Relaxed structures: P-3m1 CaZn2P2(10-11) on Pnma MoO3(100)

2 cells of CaZn2P2(10-11) on 4 of MoO3(100), with [1-210] along [001]; the film is strained by −2.5% and −3.3% in the plane and +1.6% along its normal. The learned potential PET-MAD placed the film on the substrate, for up to three pairs of terminations. DFT then relaxed up to 6 Å on each side of the interface, with the rest of the substrate held and the rest of the film rigid, and the same atoms of each slab alone.

The interface (16 Ca, 24 Mo, 72 O, 32 P and 32 Zn atoms), relaxed in r2SCAN+rVV10:
176
Lattice="0 3.9015 0 -14.7475 0 0 0 0 60.48" pbc="T T F"
O -13.828 0.112 7.728
O -10.141 0.112 7.728
O -6.455 0.112 7.728
O -2.768 0.112 7.728
Mo -13.828 0.282 9.384
Mo -10.141 0.282 9.384
Mo -6.454 0.282 9.384
Mo -2.768 0.282 9.384
O -13.829 2.015 9.601
O -10.143 2.015 9.601
O -6.456 2.015 9.601
O -2.769 2.015 9.601
O -11.986 3.886 9.925
O -8.299 3.886 9.925
O -4.612 3.886 9.925
O -0.925 3.886 9.925
O -13.83 0.001 11.762
O -10.143 0.001 11.762
O -6.456 0.001 11.762
O -2.769 0.001 11.762
O -11.987 1.88 12.062
O -8.3 1.88 12.062
O -4.614 1.88 12.062
O -0.927 1.88 12.062
Mo -11.983 3.609 12.29
Mo -8.297 3.609 12.29
Mo -4.61 3.609 12.29
Mo -0.923 3.609 12.29
O -11.982 3.767 13.954
O -8.296 3.767 13.954
O -4.609 3.767 13.954
O -0.922 3.767 13.954
O -13.826 1.817 14.549
O -10.139 1.817 14.549
O -6.452 1.817 14.549
O -2.765 1.817 14.549
Mo -13.826 1.651 16.215
Mo -10.139 1.651 16.215
Mo -6.452 1.651 16.215
Mo -2.765 1.651 16.215
O -13.826 3.819 16.438
O -10.139 3.819 16.438
O -6.452 3.819 16.438
O -2.765 3.819 16.438
O -11.982 1.95 16.746
O -8.296 1.95 16.746
O -4.609 1.95 16.746
O -0.922 1.95 16.746
O -13.826 1.951 18.566
O -10.139 1.951 18.566
O -6.452 1.951 18.566
O -2.765 1.951 18.566
O -11.982 0.082 18.874
O -8.296 0.082 18.874
O -4.609 0.082 18.874
O -0.922 0.082 18.874
Mo -11.982 2.25 19.097
Mo -8.296 2.25 19.097
Mo -4.609 2.25 19.097
Mo -0.922 2.25 19.097
O -11.982 2.085 20.763
O -8.296 2.085 20.763
O -4.609 2.085 20.763
O -0.922 2.085 20.763
O -13.826 0.134 21.358
O -10.139 0.134 21.358
O -6.452 0.134 21.358
O -2.765 0.134 21.358
Mo -13.822 0.306 23.019
Mo -10.138 0.302 23.018
Mo -6.444 0.289 23.02
Mo -2.764 0.288 23.019
O -13.822 2.041 23.228
O -10.145 2.044 23.234
O -6.44 2.032 23.239
O -2.755 2.025 23.241
O -11.982 0.042 23.592
O -4.596 0.028 23.592
O -0.917 0.008 23.571
O -8.296 0.059 23.58
O -13.826 3.899 25.34
O -10.162 0.059 25.398
O -6.439 0.06 25.376
O -2.738 3.879 25.39
O -0.904 1.863 25.69
O -8.315 2.019 25.715
O -4.571 1.928 25.775
O -11.999 1.971 25.763
Mo -4.607 0.121 25.923
Mo -8.283 0.216 25.885
Mo -0.913 3.612 25.853
Mo -11.979 3.737 25.897
O -12.017 0.054 27.603
O -8.248 0.126 27.593
O -0.874 3.741 27.564
O -4.655 3.837 27.631
Zn -8.654 0.818 29.479
Zn -1.28 3.02 29.458
Ca -11.973 0.844 29.805
Ca -4.604 2.982 29.801
P -2.474 1.066 30.029
P -9.851 2.768 30.036
P -6.553 0.991 30.549
P -13.931 2.836 30.533
Zn -0.293 0.907 31.318
Zn -7.665 2.92 31.324
Zn -2.914 0.996 32.343
Zn -10.289 2.828 32.346
P -11.375 0.887 33.154
P -3.998 2.935 33.153
Ca -6.047 0.965 33.377
Ca -13.422 2.858 33.371
P -0.734 0.917 33.689
P -8.109 2.906 33.693
Zn -9.255 0.949 34.376
Zn -1.88 2.874 34.375
Zn -11.757 0.931 35.55
Zn -4.383 2.882 35.55
P -5.522 0.935 36.289
P -12.896 2.885 36.289
Ca -0.191 0.934 36.535
Ca -7.565 2.885 36.535
P -9.608 0.935 36.783
P -2.234 2.886 36.783
Zn -3.376 0.938 37.521
Zn -10.749 2.889 37.521
Zn -5.908 0.931 38.688
Zn -13.282 2.882 38.688
P -14.421 0.935 39.427
P -7.047 2.885 39.427
Ca -9.09 0.934 39.673
Ca -1.716 2.885 39.673
P -3.759 0.935 39.921
P -11.133 2.886 39.921
Zn -12.275 0.938 40.659
Zn -4.901 2.889 40.659
Zn -0.059 0.931 41.827
Zn -7.433 2.882 41.827
P -8.572 0.935 42.565
P -1.199 2.885 42.565
Ca -3.242 0.934 42.811
Ca -10.615 2.885 42.811
P -12.658 0.935 43.06
P -5.285 2.886 43.06
Zn -6.426 0.938 43.798
Zn -13.8 2.889 43.798
Zn -8.958 0.931 44.965
Zn -1.584 2.882 44.965
P -2.724 0.935 45.704
P -10.098 2.885 45.704
Ca -12.14 0.934 45.95
Ca -4.767 2.885 45.95
P -6.809 0.935 46.198
P -14.183 2.886 46.198
Zn -0.577 0.938 46.936
Zn -7.951 2.889 46.936
Zn -3.109 0.931 48.104
Zn -10.483 2.882 48.104
P -11.627 0.932 48.796
P -4.253 2.883 48.796
Ca -6.3 0.933 49.067
Ca -13.674 2.883 49.067
P -0.974 0.933 49.337
P -8.348 2.884 49.337
Zn -9.501 0.934 50.091
Zn -2.128 2.884 50.091
Zn -12.121 0.935 51.129
Zn -4.748 2.885 51.129
P -5.815 0.934 51.999
P -13.189 2.885 51.999
Ca -0.438 0.932 52.205
Ca -7.811 2.883 52.205
P -9.831 0.933 52.523
P -2.457 2.884 52.523
Zn -3.641 0.933 52.724
Zn -11.015 2.884 52.724

The strained slab of P-3m1 CaZn2P2(10-11) alone (16 Ca, 32 P and 32 Zn atoms), relaxed in r2SCAN+rVV10:
80
Lattice="0 3.9015 0 -14.7475 0 0 0 0 36" pbc="T T F"
Zn -8.665 0.9 6.514
Zn -1.291 2.851 6.514
P -2.482 0.9 6.699
P -9.856 2.851 6.699
Ca -11.857 0.9 7.035
Ca -4.483 2.851 7.035
P -6.492 0.9 7.236
P -13.866 2.851 7.236
Zn -0.176 0.9 8.099
Zn -7.549 2.851 8.099
Zn -2.805 0.9 9.134
Zn -10.179 2.85 9.134
P -11.317 0.9 9.902
P -3.943 2.85 9.902
Ca -5.992 0.9 10.172
Ca -13.366 2.85 10.172
P -0.68 0.9 10.431
P -8.053 2.85 10.431
Zn -9.186 0.9 11.153
Zn -1.812 2.851 11.153
Zn -11.707 0.896 12.309
Zn -4.333 2.847 12.309
P -5.473 0.9 13.047
P -12.846 2.85 13.047
Ca -0.141 0.899 13.293
Ca -7.515 2.85 13.293
P -9.558 0.9 13.541
P -2.185 2.851 13.541
Zn -3.326 0.903 14.279
Zn -10.7 2.854 14.279
Zn -5.858 0.896 15.447
Zn -13.232 2.847 15.447
P -14.371 0.9 16.185
P -6.998 2.85 16.185
Ca -9.04 0.899 16.431
Ca -1.667 2.85 16.431
P -3.709 0.9 16.68
P -11.083 2.851 16.68
Zn -12.225 0.903 17.418
Zn -4.851 2.854 17.418
Zn -0.009 0.896 18.585
Zn -7.383 2.847 18.585
P -8.523 0.9 19.324
P -1.149 2.85 19.324
Ca -3.192 0.899 19.57
Ca -10.565 2.85 19.57
P -12.608 0.9 19.818
P -5.235 2.851 19.818
Zn -6.376 0.903 20.556
Zn -13.75 2.854 20.556
Zn -8.908 0.896 21.724
Zn -1.534 2.847 21.724
P -2.674 0.9 22.462
P -10.048 2.85 22.462
Ca -12.09 0.899 22.708
Ca -4.717 2.85 22.708
P -6.76 0.9 22.956
P -14.133 2.851 22.956
Zn -0.527 0.903 23.695
Zn -7.901 2.854 23.695
Zn -3.059 0.896 24.862
Zn -10.433 2.847 24.862
P -11.577 0.897 25.554
P -4.204 2.848 25.554
Ca -6.25 0.898 25.826
Ca -13.624 2.848 25.826
P -0.924 0.898 26.095
P -8.298 2.849 26.095
Zn -9.451 0.899 26.849
Zn -2.078 2.849 26.849
Zn -12.072 0.9 27.887
Zn -4.698 2.85 27.887
P -5.765 0.899 28.757
P -13.139 2.85 28.757
Ca -0.388 0.897 28.963
Ca -7.762 2.848 28.963
P -9.781 0.898 29.281
P -2.407 2.849 29.281
Zn -3.591 0.898 29.483
Zn -10.965 2.849 29.483
